Relaxed structures from a DFT study of N at the Σ11 (332)[1-10] symmetric tilt grain boundary in fcc Cu

They can include metastable forms and reference structures, such as a clean host or a free molecule. Learned potentials proposed many of the starting structures, and made any amorphous part.

A periodic cell (Cu248N), relaxed in r2SCAN with the first 40 atoms held:
249
Lattice="10.1135 0 0 5.0567 11.8591 0 0 0 24.1077" pbc="T T T"
Cu 1.264 0.145 0.593
Cu 3.793 0.145 0.593
Cu 6.321 0.145 0.593
Cu 8.849 0.145 0.593
Cu 2.528 2.314 0.646
Cu 5.057 2.314 0.646
Cu 7.585 2.314 0.646
Cu 10.113 2.314 0.646
Cu 3.793 4.415 1.07
Cu 6.321 4.415 1.07
Cu 8.849 4.415 1.07
Cu 11.377 4.415 1.07
Cu 5.057 6.715 1.414
Cu 7.585 6.715 1.414
Cu 10.113 6.715 1.414
Cu 12.641 6.715 1.414
Cu 6.321 8.959 1.498
Cu 8.849 8.959 1.498
Cu 11.377 8.959 1.498
Cu 13.906 8.959 1.498
Cu 3.793 3.03 22.609
Cu 6.321 3.03 22.609
Cu 8.849 3.03 22.609
Cu 11.377 3.03 22.609
Cu 2.528 0.786 22.694
Cu 5.057 0.786 22.694
Cu 7.585 0.786 22.694
Cu 10.113 0.786 22.694
Cu 6.321 10.344 23.037
Cu 8.849 10.344 23.037
Cu 11.377 10.344 23.037
Cu 13.906 10.344 23.037
Cu 3.793 6.074 23.515
Cu 6.321 6.074 23.515
Cu 8.849 6.074 23.515
Cu 11.377 6.074 23.515
Cu 5.057 8.244 23.462
Cu 7.585 8.244 23.462
Cu 10.113 8.244 23.462
Cu 12.641 8.244 23.462
Cu 5.057 10.947 2.359
Cu 7.584 10.947 2.358
Cu 10.113 10.947 2.355
Cu 12.642 10.946 2.355
Cu 1.266 1.311 2.689
Cu 3.792 1.311 2.689
Cu 6.321 1.313 2.688
Cu 8.852 1.312 2.689
Cu 2.527 3.453 2.978
Cu 5.056 3.455 2.981
Cu 7.585 3.455 2.981
Cu 10.113 3.453 2.978
Cu 3.793 5.656 3.294
Cu 6.321 5.653 3.294
Cu 8.849 5.655 3.294
Cu 11.377 5.653 3.295
Cu 5.058 7.885 3.576
Cu 7.584 7.885 3.575
Cu 10.112 7.883 3.573
Cu 12.642 7.883 3.574
Cu 6.32 9.938 4.182
Cu 8.848 9.938 4.175
Cu 11.376 9.936 4.169
Cu 13.905 9.937 4.177
Cu 2.525 0.235 4.601
Cu 5.055 0.236 4.592
Cu 7.587 0.236 4.592
Cu 10.117 0.235 4.601
Cu 1.264 2.414 4.909
Cu 3.792 2.416 4.906
Cu 6.321 2.417 4.908
Cu 8.849 2.416 4.907
Cu 2.53 4.594 5.198
Cu 5.056 4.599 5.205
Cu 7.586 4.598 5.206
Cu 10.112 4.594 5.199
Cu 3.793 6.791 5.517
Cu 6.321 6.79 5.516
Cu 8.848 6.791 5.516
Cu 11.377 6.789 5.515
Cu 5.057 8.902 6.024
Cu 7.585 8.902 6.023
Cu 10.112 8.899 6.013
Cu 12.641 8.899 6.015
Cu 6.321 11.016 6.528
Cu 8.842 11.022 6.505
Cu 11.377 11.021 6.49
Cu 13.914 11.021 6.506
Cu 5.055 1.349 6.818
Cu 7.589 1.349 6.82
Cu 2.527 1.352 6.827
Cu 10.116 1.352 6.827
Cu 3.795 3.525 7.123
Cu 6.322 3.53 7.125
Cu 8.848 3.525 7.124
Cu 11.378 3.531 7.119
Cu 2.53 5.699 7.418
Cu 5.056 5.709 7.433
Cu 7.585 5.709 7.434
Cu 10.111 5.699 7.418
Cu 3.793 7.866 7.867
Cu 6.321 7.864 7.865
Cu 8.847 7.865 7.867
Cu 11.376 7.86 7.862
Cu 10.099 9.944 8.405
Cu 12.654 9.944 8.405
Cu 5.06 9.926 8.467
Cu 7.582 9.927 8.467
Cu 1.264 0.3 8.743
Cu 3.776 0.303 8.733
Cu 6.321 0.305 8.714
Cu 8.866 0.301 8.734
Cu 2.52 2.492 9.057
Cu 5.051 2.484 9.051
Cu 7.589 2.486 9.051
Cu 10.118 2.493 9.057
Cu 3.792 4.621 9.349
Cu 6.319 4.623 9.35
Cu 8.845 4.622 9.348
Cu 11.375 4.623 9.347
Cu 5.059 6.831 9.68
Cu 7.577 6.83 9.681
Cu 10.097 6.798 9.658
Cu 12.651 6.799 9.658
Cu 11.375 8.762 10.319
Cu 3.824 8.818 10.51
Cu 6.317 8.831 10.547
Cu 8.812 8.815 10.512
Cu 5.077 11.087 10.639
Cu 7.565 11.089 10.639
Cu 10.033 11.148 10.583
Cu 12.722 11.147 10.581
Cu 1.263 1.527 10.989
Cu 3.781 1.533 10.979
Cu 8.859 1.534 10.98
Cu 6.321 1.563 10.961
Cu 2.522 3.632 11.394
Cu 5.046 3.631 11.39
Cu 7.591 3.632 11.39
Cu 10.116 3.633 11.393
Cu 3.788 5.799 11.462
Cu 6.318 5.787 11.462
Cu 8.847 5.799 11.462
Cu 11.374 5.808 11.46
N 11.377 10.183 11.585
Cu 5.068 9.531 12.702
Cu 7.571 9.533 12.702
Cu 6.321 11.723 12.661
Cu 8.814 11.74 12.666
Cu 13.942 11.74 12.666
Cu 11.377 11.807 12.687
Cu 10.046 9.492 12.791
Cu 12.708 9.487 12.787
Cu 6.321 7.424 13.139
Cu 3.812 7.405 13.168
Cu 8.829 7.405 13.169
Cu 11.376 7.377 13.213
Cu 6.32 2.839 13.491
Cu 1.263 2.886 13.529
Cu 3.787 2.877 13.522
Cu 8.853 2.874 13.519
Cu 2.527 5.126 13.467
Cu 5.058 5.113 13.465
Cu 7.58 5.112 13.465
Cu 10.109 5.125 13.468
Cu 2.521 0.92 14.448
Cu 10.119 0.921 14.45
Cu 5.044 0.921 14.455
Cu 7.595 0.921 14.456
Cu 6.319 10.553 14.761
Cu 8.838 10.553 14.771
Cu 11.376 10.56 14.794
Cu 13.912 10.553 14.773
Cu 5.062 8.404 15.051
Cu 7.579 8.405 15.051
Cu 10.105 8.394 15.079
Cu 12.649 8.393 15.077
Cu 6.32 6.192 15.348
Cu 3.796 6.177 15.368
Cu 8.843 6.177 15.368
Cu 11.375 6.17 15.384
Cu 2.53 3.948 15.627
Cu 5.062 3.942 15.62
Cu 7.581 3.941 15.62
Cu 10.111 3.947 15.626
Cu 1.264 1.914 16.274
Cu 3.79 1.916 16.273
Cu 6.32 1.906 16.277
Cu 8.851 1.913 16.276
Cu 5.058 11.621 16.687
Cu 7.584 11.622 16.686
Cu 10.11 11.618 16.691
Cu 12.646 11.618 16.693
Cu 6.321 9.443 16.98
Cu 8.846 9.441 16.991
Cu 11.379 9.437 16.996
Cu 13.91 9.439 16.992
Cu 10.112 7.248 17.283
Cu 12.643 7.248 17.282
Cu 5.055 7.254 17.268
Cu 7.586 7.255 17.267
Cu 11.378 5.049 17.586
Cu 3.795 5.052 17.578
Cu 6.322 5.06 17.567
Cu 8.849 5.052 17.578
Cu 2.527 2.954 18.104
Cu 5.057 2.957 18.1
Cu 7.584 2.956 18.101
Cu 10.114 2.954 18.105
Cu 1.263 0.842 18.606
Cu 3.792 0.842 18.604
Cu 6.32 0.841 18.605
Cu 8.849 0.842 18.606
Cu 5.058 10.508 18.909
Cu 7.583 10.508 18.908
Cu 10.113 10.508 18.912
Cu 12.643 10.507 18.913
Cu 3.79 8.324 19.197
Cu 6.319 8.325 19.189
Cu 8.848 8.325 19.196
Cu 11.376 8.325 19.2
Cu 5.055 6.146 19.493
Cu 7.585 6.146 19.493
Cu 10.112 6.142 19.5
Cu 12.642 6.142 19.5
Cu 3.792 3.997 19.937
Cu 6.319 4.001 19.932
Cu 8.848 3.998 19.936
Cu 11.376 3.997 19.941
Cu 2.527 1.945 20.537
Cu 5.057 1.946 20.537
Cu 7.584 1.946 20.536
Cu 10.112 1.945 20.537
Cu 6.321 11.571 20.82
Cu 8.849 11.571 20.819
Cu 11.379 11.572 20.82
Cu 13.908 11.572 20.819
Cu 5.058 9.37 21.127
Cu 7.584 9.37 21.126
Cu 10.113 9.37 21.13
Cu 12.642 9.37 21.13
Cu 3.793 7.229 21.413
Cu 6.322 7.229 21.41
Cu 8.85 7.229 21.412
Cu 11.378 7.228 21.413
Cu 5.057 5.015 21.749
Cu 7.584 5.016 21.75
Cu 2.529 5.014 21.753
Cu 10.112 5.014 21.753

A periodic cell (Cu248N), relaxed in r2SCAN with the first 40 atoms held:
249
Lattice="10.1135 0 0 5.0567 11.8591 0 0 0 24.1077" pbc="T T T"
Cu 1.264 0.145 0.593
Cu 3.793 0.145 0.593
Cu 6.321 0.145 0.593
Cu 8.849 0.145 0.593
Cu 2.528 2.314 0.646
Cu 5.057 2.314 0.646
Cu 7.585 2.314 0.646
Cu 10.113 2.314 0.646
Cu 3.793 4.415 1.07
Cu 6.321 4.415 1.07
Cu 8.849 4.415 1.07
Cu 11.377 4.415 1.07
Cu 5.057 6.715 1.414
Cu 7.585 6.715 1.414
Cu 10.113 6.715 1.414
Cu 12.641 6.715 1.414
Cu 6.321 8.959 1.498
Cu 8.849 8.959 1.498
Cu 11.377 8.959 1.498
Cu 13.906 8.959 1.498
Cu 3.793 3.03 22.609
Cu 6.321 3.03 22.609
Cu 8.849 3.03 22.609
Cu 11.377 3.03 22.609
Cu 2.528 0.786 22.694
Cu 5.057 0.786 22.694
Cu 7.585 0.786 22.694
Cu 10.113 0.786 22.694
Cu 6.321 10.344 23.037
Cu 8.849 10.344 23.037
Cu 11.377 10.344 23.037
Cu 13.906 10.344 23.037
Cu 3.793 6.074 23.515
Cu 6.321 6.074 23.515
Cu 8.849 6.074 23.515
Cu 11.377 6.074 23.515
Cu 5.057 8.244 23.462
Cu 7.585 8.244 23.462
Cu 10.113 8.244 23.462
Cu 12.641 8.244 23.462
Cu 5.056 10.944 2.361
Cu 7.584 10.945 2.356
Cu 10.115 10.945 2.354
Cu 12.643 10.945 2.357
Cu 1.262 1.31 2.687
Cu 3.793 1.311 2.687
Cu 6.323 1.312 2.687
Cu 8.853 1.31 2.687
Cu 2.53 3.449 2.982
Cu 7.585 3.45 2.982
Cu 5.057 3.452 2.986
Cu 10.114 3.452 2.979
Cu 3.792 5.648 3.299
Cu 6.321 5.648 3.299
Cu 8.846 5.649 3.297
Cu 11.379 5.648 3.297
Cu 5.058 7.875 3.584
Cu 7.583 7.873 3.58
Cu 10.113 7.872 3.583
Cu 12.645 7.873 3.582
Cu 6.321 9.927 4.18
Cu 8.845 9.93 4.168
Cu 11.38 9.929 4.171
Cu 13.904 9.926 4.182
Cu 2.519 0.234 4.589
Cu 5.056 0.231 4.585
Cu 7.592 0.235 4.59
Cu 10.112 0.225 4.599
Cu 1.26 2.407 4.907
Cu 3.791 2.404 4.914
Cu 6.319 2.404 4.914
Cu 8.85 2.408 4.908
Cu 2.527 4.584 5.21
Cu 5.054 4.586 5.216
Cu 7.58 4.583 5.212
Cu 10.111 4.584 5.202
Cu 3.794 6.773 5.526
Cu 6.317 6.772 5.527
Cu 8.845 6.775 5.53
Cu 11.378 6.776 5.528
Cu 5.056 8.884 6.025
Cu 7.586 8.886 6.027
Cu 10.112 8.896 5.999
Cu 12.638 8.884 6.029
Cu 6.313 11.001 6.513
Cu 8.828 11.033 6.475
Cu 11.396 11.033 6.476
Cu 13.911 11 6.515
Cu 2.517 1.337 6.826
Cu 5.054 1.335 6.831
Cu 7.592 1.339 6.827
Cu 10.111 1.328 6.825
Cu 3.79 3.51 7.135
Cu 6.319 3.509 7.135
Cu 8.846 3.504 7.128
Cu 11.376 3.503 7.127
Cu 2.523 5.684 7.446
Cu 5.053 5.684 7.45
Cu 7.585 5.683 7.449
Cu 10.111 5.653 7.422
Cu 3.791 7.839 7.873
Cu 6.319 7.839 7.872
Cu 8.835 7.838 7.874
Cu 11.388 7.84 7.873
Cu 10.111 10.069 8.33
Cu 7.553 9.928 8.447
Cu 12.667 9.927 8.448
Cu 5.054 9.893 8.474
Cu 1.258 0.264 8.744
Cu 3.777 0.295 8.743
Cu 6.331 0.295 8.744
Cu 8.849 0.264 8.746
Cu 10.112 2.44 9.053
Cu 2.53 2.457 9.062
Cu 5.055 2.47 9.069
Cu 7.58 2.456 9.063
N 10.115 8.464 9.329
Cu 3.794 4.594 9.368
Cu 6.314 4.594 9.368
Cu 8.832 4.551 9.374
Cu 11.387 4.552 9.373
Cu 10.109 6.614 9.694
Cu 5.054 6.823 9.701
Cu 7.551 6.786 9.705
Cu 12.67 6.785 9.703
Cu 3.799 8.817 10.565
Cu 6.309 8.818 10.563
Cu 5.057 11.066 10.639
Cu 7.579 11.059 10.637
Cu 10.112 11.075 10.639
Cu 12.647 11.061 10.638
Cu 8.793 8.762 10.729
Cu 11.432 8.76 10.733
Cu 1.264 1.501 10.972
Cu 3.795 1.486 10.975
Cu 6.321 1.485 10.976
Cu 8.852 1.501 10.972
Cu 2.541 3.574 11.431
Cu 5.056 3.578 11.429
Cu 7.57 3.572 11.431
Cu 10.113 3.588 11.425
Cu 3.801 5.747 11.48
Cu 6.307 5.746 11.479
Cu 8.82 5.724 11.496
Cu 11.402 5.725 11.496
Cu 6.314 11.718 12.647
Cu 8.843 11.702 12.647
Cu 11.381 11.7 12.648
Cu 13.91 11.717 12.647
Cu 5.054 9.548 12.713
Cu 7.57 9.546 12.726
Cu 12.651 9.547 12.73
Cu 10.11 9.559 12.773
Cu 3.789 7.436 13.118
Cu 6.317 7.437 13.116
Cu 8.845 7.435 13.13
Cu 11.376 7.434 13.132
Cu 2.533 5.137 13.493
Cu 5.054 5.137 13.488
Cu 7.575 5.136 13.493
Cu 10.111 5.142 13.49
Cu 1.264 2.905 13.572
Cu 3.794 2.899 13.582
Cu 6.319 2.899 13.582
Cu 8.85 2.905 13.572
Cu 2.526 0.91 14.417
Cu 5.056 0.903 14.417
Cu 7.585 0.909 14.417
Cu 10.112 0.916 14.423
Cu 6.32 10.558 14.756
Cu 8.843 10.56 14.772
Cu 11.378 10.559 14.774
Cu 13.902 10.558 14.758
Cu 5.055 8.411 15.033
Cu 7.58 8.41 15.046
Cu 12.643 8.408 15.049
Cu 10.112 8.406 15.056
Cu 3.791 6.214 15.362
Cu 6.319 6.216 15.36
Cu 8.847 6.211 15.364
Cu 11.377 6.21 15.366
Cu 2.53 3.981 15.653
Cu 5.058 3.984 15.652
Cu 7.586 3.98 15.652
Cu 10.115 3.979 15.651
Cu 1.266 1.925 16.242
Cu 3.794 1.924 16.24
Cu 6.32 1.924 16.24
Cu 8.848 1.924 16.242
Cu 5.056 11.633 16.671
Cu 7.583 11.637 16.678
Cu 10.112 11.636 16.68
Cu 12.643 11.637 16.678
Cu 6.319 9.454 16.976
Cu 8.848 9.452 16.982
Cu 11.379 9.452 16.983
Cu 13.908 9.453 16.977
Cu 5.055 7.274 17.269
Cu 7.585 7.272 17.272
Cu 10.113 7.27 17.277
Cu 12.64 7.271 17.275
Cu 3.793 5.081 17.586
Cu 6.323 5.081 17.584
Cu 8.851 5.078 17.585
Cu 11.379 5.078 17.587
Cu 2.529 2.965 18.085
Cu 5.056 2.966 18.084
Cu 7.584 2.966 18.084
Cu 10.113 2.964 18.084
Cu 1.26 0.856 18.592
Cu 3.791 0.857 18.595
Cu 6.319 0.857 18.594
Cu 8.848 0.857 18.592
Cu 5.056 10.523 18.9
Cu 7.583 10.521 18.9
Cu 10.113 10.522 18.901
Cu 12.643 10.522 18.9
Cu 3.791 8.34 19.192
Cu 6.32 8.34 19.191
Cu 8.848 8.339 19.195
Cu 11.376 8.339 19.196
Cu 5.057 6.16 19.5
Cu 7.585 6.159 19.5
Cu 10.113 6.158 19.502
Cu 12.641 6.16 19.502
Cu 3.792 4.006 19.926
Cu 6.32 4.006 19.925
Cu 8.849 4.005 19.926
Cu 11.377 4.005 19.926
Cu 2.527 1.953 20.531
Cu 5.055 1.955 20.534
Cu 7.584 1.953 20.532
Cu 10.112 1.954 20.533
Cu 6.321 11.58 20.814
Cu 8.85 11.58 20.813
Cu 11.378 11.581 20.813
Cu 13.906 11.581 20.813
Cu 5.057 9.38 21.123
Cu 7.585 9.38 21.125
Cu 10.114 9.38 21.125
Cu 12.643 9.38 21.124
Cu 3.793 7.238 21.413
Cu 6.322 7.237 21.413
Cu 8.85 7.237 21.415
Cu 11.378 7.237 21.415
Cu 2.529 5.016 21.748
Cu 5.058 5.017 21.747
Cu 7.585 5.016 21.747
Cu 10.114 5.015 21.748

A periodic cell (Cu248N), relaxed in r2SCAN with the first 40 atoms held:
249
Lattice="10.1135 0 0 5.0567 11.8591 0 0 0 24.1077" pbc="T T T"
Cu 1.264 0.145 0.593
Cu 3.793 0.145 0.593
Cu 6.321 0.145 0.593
Cu 8.849 0.145 0.593
Cu 2.528 2.314 0.646
Cu 5.057 2.314 0.646
Cu 7.585 2.314 0.646
Cu 10.113 2.314 0.646
Cu 3.793 4.415 1.07
Cu 6.321 4.415 1.07
Cu 8.849 4.415 1.07
Cu 11.377 4.415 1.07
Cu 5.057 6.715 1.414
Cu 7.585 6.715 1.414
Cu 10.113 6.715 1.414
Cu 12.641 6.715 1.414
Cu 6.321 8.959 1.498
Cu 8.849 8.959 1.498
Cu 11.377 8.959 1.498
Cu 13.906 8.959 1.498
Cu 3.793 3.03 22.609
Cu 6.321 3.03 22.609
Cu 8.849 3.03 22.609
Cu 11.377 3.03 22.609
Cu 2.528 0.786 22.694
Cu 5.057 0.786 22.694
Cu 7.585 0.786 22.694
Cu 10.113 0.786 22.694
Cu 6.321 10.344 23.037
Cu 8.849 10.344 23.037
Cu 11.377 10.344 23.037
Cu 13.906 10.344 23.037
Cu 3.793 6.074 23.515
Cu 6.321 6.074 23.515
Cu 8.849 6.074 23.515
Cu 11.377 6.074 23.515
Cu 5.057 8.244 23.462
Cu 7.585 8.244 23.462
Cu 10.113 8.244 23.462
Cu 12.641 8.244 23.462
Cu 5.056 10.937 2.353
Cu 7.585 10.938 2.354
Cu 10.113 10.939 2.359
Cu 12.641 10.939 2.359
Cu 1.264 1.299 2.685
Cu 3.794 1.297 2.691
Cu 6.32 1.296 2.695
Cu 8.847 1.298 2.69
Cu 2.529 3.439 2.975
Cu 5.057 3.438 2.978
Cu 7.583 3.437 2.978
Cu 10.112 3.439 2.975
Cu 3.792 5.635 3.291
Cu 6.321 5.634 3.29
Cu 8.849 5.634 3.29
Cu 11.377 5.637 3.293
Cu 5.054 7.853 3.581
Cu 7.587 7.852 3.581
Cu 10.115 7.86 3.583
Cu 12.641 7.86 3.582
Cu 6.32 9.896 4.158
Cu 8.847 9.91 4.174
Cu 11.377 9.914 4.18
Cu 13.905 9.91 4.174
Cu 2.527 0.203 4.586
Cu 5.055 0.205 4.606
Cu 7.583 0.205 4.605
Cu 10.111 0.203 4.584
Cu 1.264 2.388 4.896
Cu 3.794 2.388 4.905
Cu 6.32 2.386 4.913
Cu 8.846 2.389 4.903
Cu 2.53 4.568 5.199
Cu 5.06 4.567 5.202
Cu 7.585 4.566 5.201
Cu 10.114 4.568 5.199
Cu 3.791 6.747 5.521
Cu 6.323 6.744 5.52
Cu 8.854 6.746 5.519
Cu 11.38 6.752 5.524
Cu 5.053 8.846 6.014
Cu 7.59 8.846 6.014
Cu 10.116 8.863 6.022
Cu 12.641 8.862 6.023
Cu 6.321 10.942 6.46
Cu 8.845 10.966 6.514
Cu 11.378 10.974 6.525
Cu 13.91 10.967 6.513
Cu 2.532 1.302 6.794
Cu 5.058 1.308 6.831
Cu 7.587 1.308 6.83
Cu 10.112 1.3 6.791
Cu 3.805 3.498 7.113
Cu 6.325 3.495 7.124
Cu 8.845 3.498 7.112
Cu 11.381 3.495 7.104
Cu 2.53 5.659 7.444
Cu 5.057 5.66 7.445
Cu 7.591 5.66 7.444
Cu 10.118 5.659 7.442
Cu 3.786 7.802 7.865
Cu 6.322 7.798 7.857
Cu 8.858 7.802 7.864
Cu 11.379 7.812 7.87
Cu 5.053 9.836 8.449
Cu 7.588 9.836 8.45
Cu 10.112 9.866 8.466
Cu 12.642 9.865 8.466
Cu 1.264 0.162 8.624
Cu 3.786 0.228 8.725
Cu 6.321 0.243 8.745
Cu 8.856 0.226 8.723
Cu 2.555 2.447 8.982
Cu 10.095 2.445 8.982
Cu 5.07 2.454 9.046
Cu 7.581 2.454 9.046
Cu 3.79 4.573 9.375
Cu 6.324 4.588 9.367
Cu 8.857 4.573 9.372
Cu 11.379 4.572 9.359
Cu 5.054 6.799 9.69
Cu 7.588 6.798 9.689
Cu 10.117 6.791 9.695
Cu 12.638 6.793 9.696
Cu 3.788 8.77 10.573
Cu 6.32 8.768 10.571
Cu 8.851 8.769 10.575
Cu 11.376 8.788 10.554
Cu 5.046 10.992 10.613
Cu 7.597 10.991 10.614
Cu 10.117 11.029 10.628
Cu 12.64 11.028 10.628
Cu 1.274 1.297 10.67
Cu 3.835 1.445 10.905
Cu 8.818 1.442 10.904
Cu 6.326 1.488 10.966
Cu 10.084 3.535 11.447
Cu 5.062 3.572 11.439
Cu 7.585 3.572 11.439
Cu 2.563 3.535 11.45
Cu 3.785 5.732 11.472
Cu 8.859 5.73 11.471
Cu 11.379 5.734 11.475
Cu 6.322 5.761 11.469
N 1.264 2.301 12.211
Cu 8.864 11.697 12.632
Cu 11.377 11.702 12.634
Cu 13.89 11.695 12.632
Cu 6.32 11.807 12.614
Cu 10.118 9.531 12.698
Cu 12.637 9.53 12.696
Cu 5.066 9.571 12.697
Cu 7.574 9.572 12.699
Cu 11.376 7.43 13.115
Cu 3.803 7.451 13.1
Cu 6.318 7.457 13.109
Cu 8.835 7.451 13.098
Cu 2.541 5.191 13.512
Cu 5.063 5.172 13.487
Cu 7.58 5.171 13.486
Cu 10.103 5.189 13.512
Cu 6.323 2.934 13.601
Cu 3.826 2.965 13.687
Cu 8.819 2.966 13.686
Cu 11.377 3.002 13.921
Cu 5.059 0.918 14.403
Cu 7.583 0.919 14.402
Cu 2.55 0.889 14.453
Cu 10.091 0.89 14.453
Cu 6.32 10.58 14.721
Cu 8.85 10.564 14.747
Cu 11.377 10.561 14.747
Cu 13.904 10.564 14.749
Cu 5.058 8.43 15.03
Cu 7.582 8.43 15.03
Cu 10.108 8.422 15.03
Cu 12.644 8.422 15.03
Cu 3.804 6.248 15.373
Cu 6.32 6.247 15.364
Cu 8.836 6.248 15.373
Cu 11.377 6.243 15.377
Cu 5.065 4.031 15.681
Cu 7.577 4.031 15.68
Cu 2.542 4.058 15.74
Cu 10.1 4.058 15.74
Cu 6.321 1.948 16.229
Cu 3.795 1.958 16.239
Cu 8.847 1.96 16.237
Cu 1.264 1.949 16.267
Cu 5.059 11.647 16.678
Cu 7.585 11.647 16.678
Cu 10.115 11.654 16.661
Cu 12.643 11.655 16.66
Cu 6.322 9.475 16.959
Cu 8.852 9.472 16.969
Cu 11.38 9.469 16.969
Cu 13.906 9.471 16.969
Cu 5.059 7.302 17.278
Cu 7.583 7.302 17.277
Cu 10.111 7.294 17.277
Cu 12.644 7.292 17.277
Cu 3.802 5.117 17.62
Cu 6.322 5.115 17.602
Cu 8.842 5.119 17.62
Cu 11.379 5.12 17.637
Cu 2.532 2.986 18.107
Cu 5.059 2.986 18.086
Cu 7.584 2.987 18.085
Cu 10.11 2.987 18.106
Cu 1.264 0.872 18.596
Cu 3.793 0.872 18.586
Cu 6.32 0.873 18.582
Cu 8.846 0.873 18.584
Cu 5.058 10.535 18.897
Cu 7.586 10.536 18.897
Cu 10.114 10.539 18.89
Cu 12.641 10.539 18.89
Cu 3.79 8.358 19.193
Cu 6.319 8.362 19.191
Cu 8.849 8.358 19.192
Cu 11.377 8.358 19.193
Cu 5.059 6.184 19.516
Cu 7.581 6.184 19.516
Cu 10.109 6.184 19.523
Cu 12.643 6.184 19.524
Cu 3.796 4.019 19.938
Cu 6.321 4.02 19.928
Cu 8.846 4.02 19.937
Cu 11.377 4.018 19.944
Cu 2.529 1.961 20.536
Cu 5.057 1.962 20.531
Cu 7.583 1.962 20.53
Cu 10.111 1.961 20.535
Cu 6.321 11.589 20.812
Cu 8.85 11.59 20.809
Cu 11.378 11.591 20.806
Cu 13.906 11.59 20.808
Cu 5.056 9.392 21.123
Cu 7.584 9.392 21.122
Cu 10.113 9.395 21.121
Cu 12.641 9.395 21.121
Cu 3.793 7.253 21.422
Cu 6.32 7.253 21.421
Cu 8.847 7.254 21.422
Cu 11.377 7.254 21.424
Cu 2.53 5.023 21.756
Cu 5.058 5.023 21.752
Cu 7.583 5.023 21.752
Cu 10.112 5.023 21.755
